Relaxed structures from a DFT study of BF3 adsorbed on Mo(110), with half a layer of O in threefold hollows (2×1)

They can include metastable forms and reference structures, such as a clean host or a free molecule. Learned potentials proposed many of the starting structures, and made any amorphous part.

A slab (BF3Mo64O8), relaxed in r2SCAN+rVV10 with the first 32 atoms held:
76
Lattice="10.8912 0 0 -3.6304 10.2683 0 0 0 25" pbc="T T F"
Mo 0.908 1.284 5
Mo 3.63 1.284 5
Mo 6.353 1.284 5
Mo 9.076 1.284 5
Mo 0 3.851 5
Mo 2.723 3.851 5
Mo 5.446 3.851 5
Mo 8.168 3.851 5
Mo -0.908 6.418 5
Mo 1.815 6.418 5
Mo 4.538 6.418 5
Mo 7.261 6.418 5
Mo -1.815 8.985 5
Mo 0.908 8.985 5
Mo 3.63 8.985 5
Mo 6.353 8.985 5
Mo 0 0 7.223
Mo 2.723 0 7.223
Mo 5.446 0 7.223
Mo 8.168 0 7.223
Mo -0.908 2.567 7.223
Mo 1.815 2.567 7.223
Mo 4.538 2.567 7.223
Mo 7.261 2.567 7.223
Mo -1.815 5.134 7.223
Mo 0.908 5.134 7.223
Mo 3.63 5.134 7.223
Mo 6.353 5.134 7.223
Mo -2.723 7.701 7.223
Mo 0 7.701 7.223
Mo 2.723 7.701 7.223
Mo 5.446 7.701 7.223
Mo 3.609 1.301 9.426
Mo 9.057 1.291 9.427
Mo 2.7 3.866 9.427
Mo 8.155 3.871 9.444
Mo 1.796 6.435 9.43
Mo 7.253 6.426 9.436
Mo 0.893 9.007 9.419
Mo 6.337 8.996 9.429
Mo 0.898 1.291 9.482
Mo 6.352 1.293 9.482
Mo -0.014 3.871 9.493
Mo 5.439 3.857 9.481
Mo -0.91 6.425 9.502
Mo 4.533 6.424 9.481
Mo -1.822 8.992 9.478
Mo 3.625 8.991 9.483
Mo 5.335 0.075 11.624
Mo 10.782 0.072 11.633
Mo 4.418 2.641 11.626
Mo 9.873 2.611 11.62
Mo 3.497 5.217 11.629
Mo 2.617 7.787 11.63
Mo 8.061 7.762 11.626
Mo 1.827 2.545 11.691
Mo 7.263 2.516 11.687
Mo 0.93 5.106 11.7
Mo 6.352 5.091 11.688
Mo 8.905 5.15 11.708
Mo 0.026 7.701 11.682
Mo 5.467 7.664 11.695
Mo -0.891 10.247 11.685
Mo 4.559 10.23 11.697
O 1.306 0.92 12.798
O 6.743 0.901 12.804
O 0.385 3.474 12.793
O 5.834 3.47 12.801
O 4.93 6.038 12.799
O -1.407 8.64 12.782
O 4.031 8.61 12.808
O -0.414 6.107 12.94
F 8.886 4.776 13.892
B -0.985 5.776 14.327
F -1.632 6.837 14.845
F -0.048 5.202 15.094

A slab (BF3Mo64O8), relaxed in r2SCAN+rVV10 with the first 32 atoms held:
76
Lattice="10.8912 0 0 -3.6304 10.2683 0 0 0 25" pbc="T T F"
Mo 0.908 1.284 5
Mo 3.63 1.284 5
Mo 6.353 1.284 5
Mo 9.076 1.284 5
Mo 0 3.851 5
Mo 2.723 3.851 5
Mo 5.446 3.851 5
Mo 8.168 3.851 5
Mo -0.908 6.418 5
Mo 1.815 6.418 5
Mo 4.538 6.418 5
Mo 7.261 6.418 5
Mo -1.815 8.985 5
Mo 0.908 8.985 5
Mo 3.63 8.985 5
Mo 6.353 8.985 5
Mo 0 0 7.223
Mo 2.723 0 7.223
Mo 5.446 0 7.223
Mo 8.168 0 7.223
Mo -0.908 2.567 7.223
Mo 1.815 2.567 7.223
Mo 4.538 2.567 7.223
Mo 7.261 2.567 7.223
Mo -1.815 5.134 7.223
Mo 0.908 5.134 7.223
Mo 3.63 5.134 7.223
Mo 6.353 5.134 7.223
Mo -2.723 7.701 7.223
Mo 0 7.701 7.223
Mo 2.723 7.701 7.223
Mo 5.446 7.701 7.223
Mo 3.615 1.298 9.434
Mo 9.059 1.305 9.42
Mo 2.708 3.86 9.433
Mo 8.145 3.869 9.427
Mo 1.803 6.44 9.435
Mo 7.238 6.433 9.428
Mo 0.897 8.994 9.433
Mo 6.342 9.005 9.42
Mo 0.906 1.29 9.482
Mo 6.348 1.292 9.48
Mo -0.003 3.856 9.478
Mo 5.429 3.867 9.496
Mo -0.914 6.426 9.475
Mo 4.528 6.427 9.507
Mo -1.819 8.993 9.482
Mo 3.625 8.994 9.485
Mo 5.343 0.051 11.628
Mo 10.789 0.08 11.622
Mo 9.867 2.634 11.619
Mo 4.427 2.658 11.643
Mo 3.491 5.172 11.635
Mo 8.94 5.221 11.626
Mo 8.059 7.781 11.634
Mo 1.827 2.523 11.696
Mo 7.275 2.539 11.689
Mo 0.896 5.082 11.657
Mo 6.392 5.103 11.71
Mo 0.007 7.663 11.685
Mo 5.47 7.697 11.68
Mo 2.598 7.761 11.682
Mo -0.876 10.233 11.7
Mo 4.562 10.249 11.678
O 1.303 0.905 12.805
O 6.748 0.915 12.79
O 0.387 3.466 12.794
O 5.857 3.476 12.809
O -0.506 6.032 12.792
O -1.418 8.612 12.807
O 4.079 8.668 12.797
O 5.028 6.067 12.959
F 2.856 6.365 13.628
B 4.249 6.072 14.24
F 4.156 4.826 14.751
F 4.595 7.056 15.071

A slab (BF3Mo64O8), relaxed in r2SCAN+rVV10 with the first 32 atoms held:
76
Lattice="10.8912 0 0 -3.6304 10.2683 0 0 0 25" pbc="T T F"
Mo 0.908 1.284 5
Mo 3.63 1.284 5
Mo 6.353 1.284 5
Mo 9.076 1.284 5
Mo 0 3.851 5
Mo 2.723 3.851 5
Mo 5.446 3.851 5
Mo 8.168 3.851 5
Mo -0.908 6.418 5
Mo 1.815 6.418 5
Mo 4.538 6.418 5
Mo 7.261 6.418 5
Mo -1.815 8.985 5
Mo 0.908 8.985 5
Mo 3.63 8.985 5
Mo 6.353 8.985 5
Mo 0 0 7.223
Mo 2.723 0 7.223
Mo 5.446 0 7.223
Mo 8.168 0 7.223
Mo -0.908 2.567 7.223
Mo 1.815 2.567 7.223
Mo 4.538 2.567 7.223
Mo 7.261 2.567 7.223
Mo -1.815 5.134 7.223
Mo 0.908 5.134 7.223
Mo 3.63 5.134 7.223
Mo 6.353 5.134 7.223
Mo -2.723 7.701 7.223
Mo 0 7.701 7.223
Mo 2.723 7.701 7.223
Mo 5.446 7.701 7.223
Mo 3.614 1.305 9.419
Mo 9.061 1.297 9.434
Mo 2.699 3.869 9.427
Mo 8.153 3.86 9.433
Mo 1.792 6.433 9.428
Mo 7.248 6.441 9.435
Mo 0.897 9.005 9.42
Mo 6.344 8.993 9.433
Mo 0.902 1.292 9.48
Mo 6.352 1.29 9.482
Mo -0.016 3.866 9.496
Mo 5.442 3.857 9.478
Mo -0.918 6.428 9.506
Mo 4.532 6.426 9.475
Mo -1.82 8.994 9.484
Mo 3.627 8.992 9.482
Mo 5.343 0.08 11.622
Mo 10.789 0.051 11.628
Mo 4.421 2.634 11.62
Mo 9.874 2.653 11.643
Mo 3.495 5.221 11.627
Mo 8.935 5.17 11.629
Mo 2.612 7.781 11.634
Mo 1.829 2.54 11.689
Mo 7.274 2.522 11.696
Mo 0.945 5.103 11.711
Mo 6.343 5.081 11.658
Mo 0.024 7.697 11.679
Mo 5.454 7.662 11.686
Mo 8.043 7.756 11.69
Mo -0.883 10.25 11.677
Mo 4.57 10.232 11.7
O 1.303 0.916 12.79
O 6.75 0.904 12.804
O 0.408 3.476 12.81
O 5.833 3.465 12.794
O 4.94 6.031 12.793
O 4.028 8.61 12.806
O -1.362 8.672 12.798
O -0.426 6.067 12.954
F 8.3 6.411 13.639
B -1.205 6.08 14.237
F -1.325 4.829 14.733
F -0.828 7.044 15.077

A slab (BF3Mo64O8), relaxed in rev-vdW-DF2 with the first 32 atoms held:
76
Lattice="10.9054 0 0 -3.6351 10.2817 0 0 0 25.0325" pbc="T T F"
Mo 0.909 1.286 5.006
Mo 3.635 1.286 5.006
Mo 6.361 1.286 5.006
Mo 9.088 1.286 5.006
Mo 0 3.856 5.006
Mo 2.727 3.856 5.006
Mo 5.453 3.856 5.006
Mo 8.179 3.856 5.006
Mo -0.909 6.426 5.006
Mo 1.817 6.426 5.006
Mo 4.544 6.426 5.006
Mo 7.27 6.426 5.006
Mo -1.817 8.997 5.006
Mo 0.909 8.997 5.006
Mo 3.635 8.997 5.006
Mo 6.361 8.997 5.006
Mo 0 0 7.232
Mo 2.727 0 7.232
Mo 5.453 0 7.232
Mo 8.179 0 7.232
Mo -0.909 2.57 7.232
Mo 1.817 2.57 7.232
Mo 4.544 2.57 7.232
Mo 7.27 2.57 7.232
Mo -1.817 5.141 7.232
Mo 0.909 5.141 7.232
Mo 3.635 5.141 7.232
Mo 6.361 5.141 7.232
Mo -2.727 7.711 7.232
Mo 0 7.711 7.232
Mo 2.727 7.711 7.232
Mo 5.453 7.711 7.232
Mo 3.613 1.303 9.436
Mo 9.067 1.293 9.438
Mo 2.701 3.872 9.437
Mo 1.796 6.444 9.441
Mo 7.261 6.434 9.447
Mo 0.893 9.02 9.43
Mo 6.343 9.009 9.439
Mo 0.898 1.293 9.494
Mo 6.359 1.294 9.494
Mo -0.016 3.877 9.504
Mo 5.444 3.862 9.494
Mo 8.164 3.877 9.455
Mo -0.914 6.432 9.516
Mo 4.537 6.432 9.493
Mo -1.825 9.004 9.49
Mo 3.629 9.002 9.496
Mo 5.338 0.083 11.64
Mo 10.793 0.078 11.648
Mo 9.881 2.621 11.633
Mo 4.421 2.65 11.64
Mo 3.498 5.23 11.644
Mo 2.617 7.804 11.645
Mo 8.07 7.779 11.637
Mo 7.265 2.527 11.7
Mo 1.82 2.555 11.7
Mo 0.922 5.12 11.711
Mo 6.352 5.105 11.698
Mo 8.916 5.165 11.729
Mo 0.018 7.716 11.693
Mo 5.466 7.681 11.704
Mo -0.9 10.267 11.694
Mo 4.557 10.25 11.707
O 1.311 0.926 12.821
O 6.756 0.906 12.828
O 0.39 3.481 12.814
O 5.843 3.478 12.825
O 4.939 6.05 12.823
O 4.04 8.625 12.832
O -1.407 8.655 12.805
O -0.408 6.121 12.968
F 8.871 4.821 13.936
B -0.972 5.795 14.375
F -1.579 6.878 14.918
F -0.034 5.18 15.127

A slab (BF3Mo64O8), relaxed in vdW-DF2 with the first 32 atoms held:
76
Lattice="11.1831 0 0 -3.7277 10.5435 0 0 0 25.67" pbc="T T F"
Mo 0.932 1.318 5.134
Mo 3.727 1.318 5.134
Mo 6.523 1.318 5.134
Mo 9.319 1.318 5.134
Mo 0 3.954 5.134
Mo 2.796 3.954 5.134
Mo 5.592 3.954 5.134
Mo 8.387 3.954 5.134
Mo -0.932 6.59 5.134
Mo 1.864 6.59 5.134
Mo 4.66 6.59 5.134
Mo 7.456 6.59 5.134
Mo -1.864 9.226 5.134
Mo 0.932 9.226 5.134
Mo 3.727 9.226 5.134
Mo 6.523 9.226 5.134
Mo 0 0 7.417
Mo 2.796 0 7.417
Mo 5.592 0 7.417
Mo 8.387 0 7.417
Mo -0.932 2.636 7.417
Mo 1.864 2.636 7.417
Mo 4.66 2.636 7.417
Mo 7.456 2.636 7.417
Mo -1.864 5.272 7.417
Mo 0.932 5.272 7.417
Mo 3.727 5.272 7.417
Mo 6.523 5.272 7.417
Mo -2.796 7.907 7.417
Mo 0 7.907 7.417
Mo 2.796 7.907 7.417
Mo 5.592 7.907 7.417
Mo 0.925 1.325 9.736
Mo 3.705 1.337 9.676
Mo 6.526 1.329 9.737
Mo 9.297 1.327 9.678
Mo -0.012 3.977 9.747
Mo 2.771 3.971 9.678
Mo 5.588 3.961 9.736
Mo 8.374 3.979 9.7
Mo 1.844 6.61 9.682
Mo 4.657 6.596 9.735
Mo 7.447 6.6 9.687
Mo -1.867 9.234 9.732
Mo 3.725 9.232 9.739
Mo 6.506 9.24 9.681
Mo 0.916 9.25 9.67
Mo -0.932 6.595 9.767
Mo 5.46 0.08 11.937
Mo 11.052 0.08 11.946
Mo 4.519 2.714 11.938
Mo 10.119 2.68 11.932
Mo 3.571 5.359 11.941
Mo 2.672 8.003 11.943
Mo 8.261 7.97 11.936
Mo 1.889 2.605 12.002
Mo 7.472 2.575 12.005
Mo 0.971 5.24 12.017
Mo 6.534 5.219 12.001
Mo 9.118 5.297 12.034
Mo 0.042 7.9 12
Mo 5.627 7.862 12.007
Mo -0.901 10.513 11.999
Mo 4.694 10.497 12.012
O 1.344 0.935 13.115
O 6.924 0.915 13.125
O 0.397 3.556 13.103
O 5.987 3.552 13.12
O 5.064 6.189 13.117
O 4.144 8.831 13.129
O -1.446 8.861 13.098
O -0.4 6.268 13.291
F 9.129 4.985 14.302
B -0.943 5.952 14.716
F -1.522 7.052 15.281
F 0 5.309 15.456
